Relaxed structures from a DFT study of an N vacancy near the interface of SiO2 on GaN(1-100)

They can include metastable forms and reference structures, such as a clean host or a free molecule. Learned potentials proposed many of the starting structures, and made any amorphous part.

A periodic cell (Ga80H4N79O70Si35, charge +2, net moment 1 μB), relaxed in r2SCAN:
268
Lattice="12.7344 0 0 0 10.3688 0 -0.7418 0.9081 25.2844" pbc="T T T"
N 10.907 4.738 0.399
Ga 10.899 2.777 0.596
N 1.404 4.671 0.613
N 4.577 4.865 0.603
Ga 10.933 7.946 0.619
N 10.871 9.91 0.647
Ga 1.413 2.689 0.699
N 7.721 4.651 0.671
Ga 7.751 8.039 0.661
Ga 1.392 8.216 0.73
N 4.609 10.035 0.723
Ga 4.629 2.919 0.774
Ga 4.567 8.069 0.754
Ga 7.752 2.741 0.915
N 7.722 10.011 0.869
Ga 12.501 5.408 1.442
Ga 9.341 5.389 1.538
N 12.578 7.402 1.542
Ga 12.374 0.277 1.641
N 12.513 2.185 1.589
Ga 2.963 5.477 1.557
Ga 6.18 5.454 1.636
N 9.358 7.339 1.596
N 6.162 7.402 1.648
N 2.914 7.466 1.636
Ga 9.333 0.245 1.732
N 3.011 2.245 1.673
N 9.416 2.185 1.718
Ga 3.135 0.35 1.754
Ga 6.173 0.289 1.797
N 6.127 2.224 1.796
N 12.514 4.811 3.319
Ga 12.518 2.855 3.446
N 2.972 4.838 3.397
N 9.352 4.796 3.399
Ga 12.534 8.004 3.443
N 12.521 9.969 3.424
Ga 9.373 2.847 3.524
Ga 2.975 2.888 3.517
N 6.157 4.82 3.464
Ga 2.955 8.032 3.512
Ga 6.165 8.018 3.506
Ga 9.354 7.988 3.456
N 9.355 9.947 3.515
N 2.977 9.992 3.491
Ga 6.16 2.872 3.588
N 6.146 9.971 3.564
Ga 1.359 5.443 4.341
Ga 10.943 5.43 4.345
Ga 10.935 0.245 4.428
Ga 1.364 0.273 4.394
N 1.369 2.223 4.369
N 4.546 2.221 4.436
N 7.776 2.202 4.428
N 10.965 2.198 4.405
Ga 7.77 5.438 4.386
Ga 4.559 5.456 4.392
N 1.366 7.395 4.396
N 4.549 7.402 4.4
N 7.765 7.384 4.395
N 10.959 7.379 4.369
Ga 7.766 0.245 4.451
Ga 4.571 0.272 4.474
Ga 1.368 2.847 6.233
N 1.367 4.801 6.173
N 4.56 4.806 6.216
N 7.763 4.795 6.213
N 10.94 4.796 6.183
Ga 10.956 8.013 6.241
N 1.374 9.982 6.206
N 10.949 9.967 6.232
Ga 7.767 2.842 6.27
Ga 10.941 2.843 6.251
Ga 4.559 2.855 6.276
Ga 1.375 8.027 6.26
Ga 4.551 8.023 6.269
Ga 7.759 8.018 6.255
N 4.549 9.975 6.262
N 7.756 9.97 6.258
N 2.957 2.202 7.135
N 12.523 2.197 7.147
Ga 2.956 5.439 7.139
Ga 12.519 5.433 7.149
N 9.365 7.378 7.142
N 6.164 2.202 7.152
N 9.355 2.198 7.172
Ga 6.167 5.433 7.151
Ga 9.356 5.426 7.154
N -0.196 7.385 7.191
N 2.958 7.391 7.188
N 6.151 7.384 7.154
Ga -0.203 10.612 7.171
Ga 2.954 10.617 7.173
Ga 6.155 10.614 7.172
Ga 9.355 10.612 7.171
Ga -0.224 2.836 8.989
Ga 2.962 2.838 8.974
Ga 6.165 2.842 8.997
Ga 9.341 2.835 9.027
N -0.221 4.793 8.979
N 2.954 4.795 8.959
N 6.168 4.794 8.979
N 9.352 4.785 8.985
Ga 6.143 8.015 9.012
Ga 9.37 8.015 8.991
N -0.203 9.964 8.987
N 2.957 9.97 8.986
N 6.145 9.965 8.979
N 9.351 9.971 8.986
Ga -0.178 8.017 9.064
Ga 2.958 8.025 9.065
N 1.37 2.175 9.854
N 4.565 2.183 9.86
N 7.739 2.209 9.947
N 10.932 2.198 9.934
Ga 4.558 5.439 9.879
Ga 7.767 5.404 9.938
Ga 1.369 5.453 9.91
N 7.764 7.357 9.854
N 10.952 7.365 9.942
Ga 1.38 10.579 9.946
Ga 4.551 10.592 9.916
Ga 7.736 10.623 9.884
Ga 10.945 10.607 9.916
Ga 10.928 5.411 9.952
N 4.55 7.389 9.977
N 1.402 7.398 10.073
Ga 1.374 2.864 11.64
Ga 7.773 8.028 11.649
Ga 4.549 2.84 11.668
N 1.358 4.826 11.712
N 4.558 4.798 11.676
N 10.948 9.948 11.723
N 4.53 9.953 11.728
N 7.72 9.973 11.675
Ga 7.709 2.83 11.82
Ga 10.938 2.844 11.782
N 7.782 4.771 11.789
N 10.902 4.791 11.797
Ga 10.956 7.999 11.774
N 1.386 9.927 11.762
Ga 4.573 8.02 11.857
Ga 1.413 8.009 12.028
N 2.946 2.22 12.52
N -0.168 2.139 12.61
N 9.334 2.142 12.642
N 6.25 7.327 12.612
N 9.322 7.415 12.648
Ga 9.325 10.578 12.6
N 6.085 2.134 12.72
Ga 2.98 5.408 12.657
Ga 6.145 5.372 12.657
Ga -0.204 10.54 12.7
Ga 6.132 10.541 12.673
Ga 2.96 10.609 12.728
Ga -0.217 5.362 12.75
Ga 9.336 5.435 12.811
N -0.244 7.315 12.902
N 3.099 7.361 13.121
H 9.363 2.418 13.626
Si 0.027 2.754 14.245
Si 2.884 2.859 14.166
O 2.869 4.447 14.158
O 5.99 4.4 14.184
O 6.089 9.531 14.193
O 9.171 9.767 14.194
H 2.892 10.264 14.202
Si 5.75 2.829 14.33
O -0.203 4.336 14.252
Si 6.375 7.96 14.262
Si 9.223 8.171 14.261
O -0.222 9.604 14.273
Si 12.154 8.062 14.512
O 9.429 5.027 14.587
O 1.498 2.291 14.783
O 4.263 2.351 14.822
Si 3.637 7.464 14.909
O 7.833 7.593 14.894
O 10.611 7.737 14.945
O 5.216 7.069 14.955
O 11.636 1.92 15.052
O 6.658 2.123 15.431
O 0.182 7.358 15.745
O 3.684 8.901 15.712
O 2.877 6.426 15.885
Si 9.322 4.708 16.16
O 7.871 4.112 16.522
Si 11.351 2.308 16.591
O 10.353 3.543 16.599
Si 7.271 2.661 16.818
O 8.258 1.433 17.11
O 9.564 5.884 17.249
O 0.012 2.771 17.252
Si 3.895 9.16 17.31
O 10.791 1.045 17.435
Si 0.106 7.557 17.362
Si 2.787 6.401 17.514
O 0.431 9.131 17.57
O 2.811 10.303 17.699
O 1.237 6.554 17.952
O 3.585 7.725 18.02
O 5.289 9.609 18.036
O 6.329 2.875 18.099
Si 9.361 1.085 18.193
O 3.435 5.101 18.223
O 11.479 7.281 18.167
Si 1.424 10.005 18.472
Si 10.114 6.542 18.607
Si 0.407 2.523 18.793
O 9.04 10.061 18.883
O 0.752 0.971 19.021
O 1.637 3.453 19.131
O 8.976 7.535 19.181
O 9.382 2.286 19.292
O 4.148 2.748 19.348
Si 3.111 3.973 19.348
Si 5.731 2.516 19.538
Si 5.626 9.809 19.633
O 11.935 2.95 19.765
O 1.768 9.093 19.758
O 6.007 0.98 19.928
O 10.438 5.593 19.914
Si 8.552 8.909 19.878
O 6.941 8.955 20.084
Si 10.56 2.424 20.392
O 4.312 9.448 20.555
O 6.356 3.414 20.755
O 3.227 7.099 20.773
Si 2.914 8.659 20.783
O 10.814 0.923 20.925
O 3.174 4.542 20.862
O 8.155 5.343 21.139
O 5.473 5.841 21.211
Si 9.754 5.085 21.294
O 9.384 9.104 21.299
O 10.067 3.503 21.487
Si 6.682 4.797 21.52
Si 3.871 5.829 21.485
O 12.027 9.022 21.801
Si 10.659 9.963 21.801
O 0.681 0.854 22.236
O 2.054 8.875 22.18
Si 0.652 9.588 22.424
O 10.345 5.778 22.686
O 3.474 5.817 23.076
O 6.707 4.733 23.158
O 10.703 10.533 23.325
O 2.846 0.904 23.538
Si 1.267 1.141 23.715
O 5.524 11.129 23.847
O 8.314 11.066 23.815
O 8.29 6.686 23.951
Si 9.895 6.496 24.069
O 5.626 6.879 24.118
Si 6.91 5.917 24.224
O 0.706 9.886 24.206
Si 9.831 1.098 24.286
Si 4.037 6.642 24.329
O 10.549 7.936 24.339
Si 4.114 1.353 24.403
O 10.166 2.657 24.371
H 7.058 8.782 24.434
Si 6.95 1.209 24.513
O 4.06 2.942 24.504
O 3.401 8.097 24.5
O 0.753 2.32 24.621
O 7.04 2.781 24.635
H 0.698 5.872 24.919

A periodic cell (Ga80H4N79O70Si35, charge +3), relaxed in r2SCAN:
268
Lattice="12.7344 0 0 0 10.3688 0 -0.7418 0.9081 25.2844" pbc="T T T"
O 1.569 9.845 0.213
N 10.927 4.719 0.364
Ga 10.921 2.757 0.529
Ga 1.447 2.733 0.616
N 7.741 4.632 0.646
N 1.436 4.707 0.613
N 4.608 4.838 0.594
Ga 10.952 7.931 0.604
Ga 7.784 8.021 0.645
N 10.886 9.884 0.604
Ga 4.658 2.888 0.736
N 4.684 10.011 0.731
Ga 4.628 8.058 0.772
N 7.753 9.995 0.828
Ga 7.777 2.718 0.871
Ga 1.456 8.064 0.874
Ga 12.512 5.378 1.431
N 12.552 2.188 1.523
Ga 9.361 5.368 1.518
N 12.589 7.377 1.545
Ga 12.339 0.308 1.58
N 3.024 2.226 1.622
Ga 3.01 5.434 1.574
Ga 6.213 5.429 1.631
N 9.388 7.319 1.58
N 6.209 7.376 1.646
Ga 9.351 0.23 1.696
Ga 3.189 0.34 1.69
N 9.447 2.169 1.672
N 2.998 7.414 1.676
Ga 6.223 0.276 1.784
N 6.158 2.21 1.767
N 12.534 4.797 3.301
N 12.567 9.961 3.333
Ga 12.545 2.842 3.406
N 2.999 4.809 3.398
N 9.375 4.781 3.376
Ga 9.376 7.977 3.441
N 2.985 9.978 3.421
Ga 9.398 2.831 3.488
Ga 2.998 2.86 3.484
N 6.182 4.803 3.455
Ga 2.997 8.021 3.543
Ga 6.201 8.004 3.503
Ga 12.549 7.999 3.455
N 9.382 9.936 3.481
N 6.179 9.955 3.547
Ga 6.186 2.855 3.564
N 1.389 2.212 4.338
Ga 1.381 5.427 4.329
Ga 10.963 5.417 4.329
Ga 7.795 0.235 4.435
Ga 10.964 0.236 4.389
Ga 1.389 0.268 4.355
Ga 4.59 0.257 4.44
N 4.568 2.204 4.407
N 7.805 2.191 4.402
N 10.994 2.186 4.367
Ga 4.586 5.438 4.388
Ga 7.796 5.425 4.375
N 1.389 7.385 4.385
N 4.587 7.388 4.402
N 7.797 7.371 4.387
N 10.979 7.37 4.357
Ga 1.385 2.843 6.209
Ga 7.787 2.837 6.249
Ga 10.961 2.837 6.223
N 1.383 4.797 6.159
N 4.577 4.798 6.207
N 7.781 4.79 6.2
N 10.958 4.791 6.165
Ga 7.781 8.013 6.249
Ga 10.973 8.01 6.235
N 1.391 9.979 6.168
N 4.563 9.971 6.232
N 7.778 9.965 6.24
N 10.974 9.964 6.196
Ga 4.576 2.846 6.253
Ga 1.393 8.024 6.255
Ga 4.576 8.02 6.27
N -0.193 2.198 7.125
N 2.972 2.201 7.113
N 6.181 2.2 7.13
N 9.377 2.197 7.148
Ga -0.199 5.431 7.137
Ga 2.972 5.438 7.128
Ga 6.184 5.431 7.141
Ga 9.374 5.424 7.141
N 6.173 7.382 7.149
N 9.385 7.377 7.136
Ga -0.183 10.613 7.146
Ga 2.969 10.617 7.148
Ga 6.171 10.614 7.149
Ga 9.377 10.611 7.148
N -0.179 7.385 7.181
N 2.976 7.391 7.179
N 2.963 4.804 8.948
Ga -0.212 2.844 8.97
Ga 2.971 2.846 8.953
Ga 6.176 2.847 8.977
Ga 9.354 2.841 9.006
N -0.209 4.801 8.968
N 6.176 4.8 8.968
N 9.364 4.791 8.972
Ga 6.156 8.023 9.006
Ga 9.382 8.022 8.985
N -0.189 9.973 8.965
N 2.967 9.978 8.964
N 6.155 9.973 8.959
N 9.365 9.977 8.966
Ga -0.166 8.026 9.056
Ga 2.97 8.034 9.058
N 1.381 2.188 9.84
N 4.572 2.195 9.842
N 7.751 2.217 9.925
N 10.945 2.21 9.917
Ga 7.775 5.414 9.92
Ga 10.939 5.422 9.94
Ga 1.38 5.467 9.902
Ga 4.565 5.452 9.868
N 7.775 7.368 9.852
N 10.966 7.376 9.938
Ga 1.392 10.592 9.927
Ga 4.561 10.604 9.896
Ga 7.748 10.631 9.865
Ga 10.957 10.619 9.895
N 4.562 7.402 9.975
N 1.413 7.412 10.07
Ga 1.379 2.888 11.624
Ga 4.546 2.863 11.646
Ga 7.775 8.043 11.647
N 4.556 4.822 11.669
N 1.363 4.852 11.709
N 1.393 9.95 11.75
N 4.535 9.973 11.71
N 7.726 9.989 11.661
N 10.955 9.966 11.704
Ga 7.713 2.846 11.795
Ga 10.941 2.863 11.764
N 7.781 4.788 11.77
N 10.908 4.812 11.79
Ga 10.964 8.018 11.769
Ga 4.579 8.041 11.857
Ga 1.419 8.033 12.025
N 2.947 2.245 12.512
N -0.163 2.169 12.598
N 9.337 2.16 12.621
Ga 6.149 5.392 12.644
N 6.249 7.349 12.625
N 9.328 7.433 12.645
Ga 9.332 10.595 12.583
N 6.083 2.16 12.691
Ga -0.213 5.39 12.744
Ga 2.985 5.437 12.661
Ga -0.201 10.571 12.673
Ga 2.969 10.633 12.711
Ga 6.137 10.568 12.651
Ga 9.332 5.453 12.785
N -0.232 7.346 12.919
N 3.1 7.396 13.142
H 9.361 2.438 13.605
Si 0.029 2.784 14.232
Si 2.883 2.887 14.157
O 5.978 4.427 14.174
O 2.862 4.475 14.162
O 6.084 9.574 14.183
O 9.198 9.785 14.182
H 2.917 10.275 14.185
Si 5.745 2.852 14.298
O -0.207 4.365 14.251
Si 6.376 8.004 14.266
Si 9.232 8.189 14.256
O -0.239 9.662 14.262
Si 12.155 8.121 14.516
O 9.349 5.045 14.563
O 1.497 2.318 14.782
O 4.263 2.376 14.811
Si 3.62 7.522 14.934
O 7.835 7.636 14.897
O 10.622 7.747 14.947
O 11.632 1.953 15.039
O 5.203 7.161 14.998
O 6.665 2.131 15.379
O 0.211 7.531 15.8
O 3.609 8.943 15.806
O 2.877 6.465 15.912
Si 9.236 4.729 16.13
O 7.798 4.132 16.536
Si 11.296 2.357 16.556
O 10.27 3.562 16.556
Si 7.213 2.667 16.79
O 8.195 1.441 17.115
O 9.486 5.908 17.213
O -0.068 2.869 17.25
O 10.756 1.089 17.409
Si 0.074 7.534 17.414
Si 3.81 9.166 17.401
Si 2.722 6.397 17.525
O 1.154 6.444 17.937
O 0.475 9.033 17.909
O 2.773 10.332 17.907
O 6.214 2.857 18.036
O 11.407 7.285 18.131
O 3.386 7.77 18.122
O 5.217 9.575 18.118
Si 9.326 1.124 18.172
O 3.418 5.122 18.233
Si 10.035 6.561 18.567
Si 1.357 10.129 18.611
Si 0.299 2.647 18.791
O 9.039 10.104 18.884
O 0.582 1.066 19.045
O 1.598 3.471 19.123
O 8.913 7.573 19.135
O 9.333 2.34 19.255
O 4.1 2.782 19.41
Si 3.065 4.005 19.358
Si 5.695 2.56 19.516
Si 5.634 9.852 19.676
O 11.854 3.074 19.786
O 5.981 1.029 19.933
O 10.37 5.627 19.877
Si 8.546 8.943 19.863
O 6.939 9.003 20.115
O 1.696 9.562 20.213
Si 10.468 2.52 20.386
O 6.361 3.485 20.687
O 4.345 9.504 20.674
O 3.17 7.17 20.803
O 3.071 4.611 20.857
O 10.749 1.045 20.966
Si 3.004 8.722 21.022
O 8.093 5.474 21.118
O 5.404 5.87 21.197
Si 9.684 5.165 21.269
O 9.392 9.127 21.268
O 12.051 9.157 21.422
O 9.927 3.575 21.47
Si 6.647 4.855 21.491
Si 3.813 5.857 21.497
Si 0.786 9.707 21.719
Si 10.66 10.012 21.73
O 2.034 8.878 22.356
O 10.337 5.83 22.639
O 0.56 11.037 22.607
O 6.692 4.744 23.124
O 3.44 5.849 23.083
O 10.729 10.435 23.299
O 2.782 11.194 23.664
O 8.332 11.041 23.761
O 5.534 11.091 23.806
O 8.3 6.684 23.939
Si 1.243 1.215 23.977
Si 9.908 6.499 24.051
O 5.631 6.875 24.099
Si 9.855 1.045 24.233
Si 6.919 5.915 24.206
O 10.213 2.602 24.32
O 0.854 2.71 24.326
Si 4.048 6.637 24.343
O 10.584 7.924 24.333
Si 4.132 1.304 24.403
H 7.078 8.759 24.417
Si 6.968 1.184 24.467
O 4.093 2.895 24.471
O 3.423 8.098 24.522
O 7.059 2.758 24.586
H 0.738 5.911 24.919

A periodic cell (Ga80H4N79O70Si35, charge +3), relaxed in r2SCAN:
268
Lattice="12.7344 0 0 0 10.3688 0 -0.7418 0.9081 25.2844" pbc="T T T"
N 10.912 4.711 0.377
Ga 1.436 2.748 0.628
Ga 10.926 2.737 0.558
N 1.416 4.713 0.626
N 4.59 4.828 0.611
N 10.91 9.882 0.642
N 7.723 4.617 0.654
Ga 10.934 7.933 0.655
Ga 7.765 8.017 0.658
N 4.61 10.006 0.675
Ga 4.639 2.878 0.771
Ga 4.59 8.046 0.76
O 1.419 9.907 0.834
N 7.747 9.992 0.84
Ga 7.773 2.7 0.881
Ga 1.4 8.073 1.071
N 12.563 2.166 1.515
Ga 9.345 5.356 1.532
Ga 12.485 5.359 1.467
Ga 12.473 0.24 1.585
N 2.998 2.201 1.601
Ga 2.994 5.425 1.595
Ga 6.197 5.423 1.641
N 9.357 7.309 1.599
N 12.529 7.33 1.621
N 6.178 7.373 1.643
Ga 9.37 0.215 1.714
Ga 3.046 0.279 1.665
N 9.44 2.157 1.684
N 2.997 7.388 1.705
Ga 6.181 0.251 1.772
N 6.146 2.188 1.765
N 12.52 4.765 3.327
Ga 12.538 2.81 3.409
N 2.985 4.782 3.41
N 9.361 4.765 3.387
N 12.532 9.95 3.404
Ga 2.982 2.829 3.479
Ga 9.389 2.814 3.5
N 6.17 4.786 3.458
Ga 6.18 7.99 3.507
Ga 9.355 7.963 3.461
Ga 12.513 7.994 3.516
N 6.159 9.94 3.538
N 9.368 9.92 3.498
N 2.995 9.968 3.456
Ga 6.176 2.835 3.567
Ga 2.998 8.017 3.576
N 1.381 2.186 4.346
Ga 1.369 5.406 4.341
Ga 10.95 5.394 4.346
Ga 1.38 0.236 4.377
Ga 4.572 0.241 4.443
Ga 7.778 0.218 4.433
Ga 10.956 0.218 4.407
N 4.558 2.191 4.406
N 7.791 2.175 4.407
N 10.982 2.171 4.377
Ga 4.572 5.416 4.396
Ga 7.782 5.409 4.383
N 10.946 7.345 4.392
N 1.379 7.365 4.403
N 4.582 7.364 4.422
N 7.773 7.355 4.396
Ga 1.378 2.823 6.213
Ga 10.954 2.818 6.23
N 1.375 4.778 6.172
N 4.57 4.78 6.215
N 7.772 4.773 6.207
N 10.948 4.772 6.182
N 10.958 9.948 6.221
N 1.386 9.959 6.196
N 4.561 9.956 6.243
N 7.765 9.95 6.244
Ga 4.567 2.828 6.253
Ga 7.778 2.819 6.253
Ga 1.386 8.006 6.271
Ga 4.57 8.006 6.282
Ga 7.767 7.999 6.255
Ga 10.956 7.996 6.257
N -0.2 2.18 7.133
N 2.966 2.184 7.119
N 6.173 2.185 7.135
Ga -0.207 5.413 7.145
Ga 2.965 5.42 7.134
Ga 6.176 5.415 7.145
Ga 9.364 5.408 7.148
N 9.367 7.36 7.149
N 9.367 2.181 7.156
N -0.189 7.366 7.193
N 2.971 7.373 7.191
N 6.165 7.365 7.161
Ga -0.193 10.595 7.157
Ga 2.967 10.6 7.158
Ga 6.164 10.598 7.155
Ga 9.364 10.596 7.156
Ga -0.215 2.828 8.975
Ga 2.969 2.83 8.956
Ga 6.171 2.833 8.979
Ga 9.35 2.826 9.01
N -0.213 4.784 8.978
N 2.959 4.787 8.956
N 6.172 4.785 8.973
N 9.359 4.776 8.98
Ga 6.152 8.01 9.012
Ga 9.374 8.009 8.991
N -0.193 9.957 8.979
N 2.966 9.962 8.976
N 6.152 9.959 8.969
N 9.358 9.963 8.977
Ga -0.17 8.01 9.062
Ga 2.967 8.019 9.064
N 1.38 2.172 9.847
N 4.57 2.18 9.848
N 7.747 2.205 9.93
N 10.941 2.195 9.925
Ga 1.378 5.45 9.905
Ga 4.562 5.438 9.87
Ga 7.77 5.401 9.92
Ga 10.934 5.406 9.943
N 7.77 7.354 9.859
N 10.96 7.361 9.94
Ga 1.39 10.576 9.932
Ga 4.559 10.589 9.903
Ga 7.744 10.619 9.871
Ga 10.954 10.605 9.901
N 4.559 7.387 9.982
N 1.411 7.395 10.075
Ga 1.384 2.871 11.627
Ga 4.55 2.851 11.649
Ga 7.776 8.037 11.647
N 1.365 4.835 11.715
N 4.558 4.809 11.671
N 4.536 9.961 11.721
N 7.726 9.981 11.67
N 10.957 9.955 11.713
Ga 7.716 2.836 11.795
Ga 10.944 2.848 11.769
N 7.78 4.777 11.771
N 10.905 4.797 11.796
Ga 10.961 8.008 11.763
N 1.397 9.935 11.756
Ga 4.582 8.029 11.857
Ga 1.419 8.017 12.018
N 2.952 2.234 12.523
N -0.155 2.152 12.605
N 9.339 2.15 12.628
Ga 6.15 5.386 12.639
N 6.254 7.341 12.626
N 9.329 7.429 12.645
Ga 9.333 10.585 12.588
N 6.088 2.151 12.697
Ga -0.214 5.371 12.742
Ga 2.988 5.418 12.66
Ga -0.197 10.552 12.682
Ga 2.97 10.621 12.717
Ga 6.138 10.557 12.659
Ga 9.327 5.451 12.777
N -0.234 7.327 12.903
N 3.107 7.376 13.144
H 9.358 2.429 13.612
Si 0.044 2.77 14.234
Si 2.897 2.877 14.165
O 5.972 4.428 14.172
O 2.873 4.466 14.171
O 6.089 9.562 14.193
O 9.205 9.78 14.19
H 2.904 10.276 14.194
Si 5.755 2.852 14.295
O -0.211 4.349 14.254
Si 6.386 7.992 14.267
Si 9.238 8.182 14.256
O -0.217 9.63 14.268
Si 12.162 8.088 14.496
O 9.306 5.087 14.564
O 1.51 2.315 14.8
O 4.279 2.366 14.821
Si 3.641 7.496 14.917
O 7.843 7.633 14.905
O 10.628 7.739 14.946
O 11.662 1.926 15.049
O 5.222 7.134 14.996
O 6.702 2.17 15.382
O 0.218 7.435 15.752
O 3.645 8.929 15.767
O 2.906 6.463 15.93
Si 9.215 4.76 16.125
Si 11.266 2.368 16.535
O 10.201 3.531 16.475
O 7.772 4.203 16.582
Si 7.183 2.732 16.806
O 8.128 1.499 17.211
O 9.551 5.91 17.219
O -0.145 2.944 17.271
Si 3.873 9.188 17.347
O 10.722 1.104 17.389
Si 0.105 7.538 17.36
Si 2.762 6.434 17.541
O 0.518 9.076 17.718
O 2.837 10.385 17.795
O 6.119 2.936 18.001
O 1.196 6.496 17.957
O 11.457 7.33 18.13
O 3.43 7.818 18.12
O 5.283 9.6 18.058
Si 9.323 1.199 18.197
O 3.452 5.166 18.274
Si 1.401 10.152 18.443
Si 10.077 6.61 18.558
Si 0.304 2.658 18.775
O 0.607 1.062 18.943
O 9.069 10.203 18.963
O 1.633 3.453 19.06
O 8.964 7.65 19.094
O 9.402 2.458 19.226
Si 3.065 4.041 19.375
Si 5.709 2.606 19.508
O 4.11 2.832 19.52
Si 5.694 9.888 19.615
O 6.029 1.068 19.87
O 11.933 3.055 19.867
O 10.388 5.699 19.89
Si 8.595 8.989 19.88
O 1.736 9.528 20.026
O 6.982 9.039 20.105
Si 10.485 2.595 20.409
O 4.385 9.549 20.587
O 6.43 3.507 20.664
O 2.968 4.666 20.869
O 3.171 7.223 20.884
O 10.656 1.122 21.02
Si 3.044 8.787 20.952
O 8.088 5.543 21.116
O 5.365 5.836 21.191
Si 9.684 5.246 21.279
O 9.457 9.131 21.287
O -0.61 9.34 21.394
O 9.943 3.659 21.476
Si 6.658 4.877 21.487
Si 3.784 5.867 21.527
Si 0.865 9.909 21.468
Si 10.68 10.079 21.756
O 0.782 1.103 21.999
O 2.076 9.153 22.246
O 10.335 5.897 22.649
O 6.7 4.745 23.115
O 3.419 5.809 23.109
Si 1.496 1.76 23.266
O 10.83 10.48 23.324
O 2.856 0.987 23.457
O 8.38 11.02 23.791
O 5.557 11.112 23.808
O 8.283 6.682 23.956
Si 9.893 6.519 24.083
O 5.608 6.85 24.099
O 0.878 2.857 24.159
Si 6.908 5.905 24.22
Si 9.902 1.037 24.28
O 10.238 2.6 24.333
Si 4.163 1.333 24.404
Si 4.027 6.618 24.362
O 10.551 7.949 24.369
H 7.042 8.755 24.429
Si 7.005 1.175 24.483
O 4.082 2.925 24.471
O 3.394 8.081 24.502
O 7.085 2.752 24.584
H 0.71 5.947 24.942
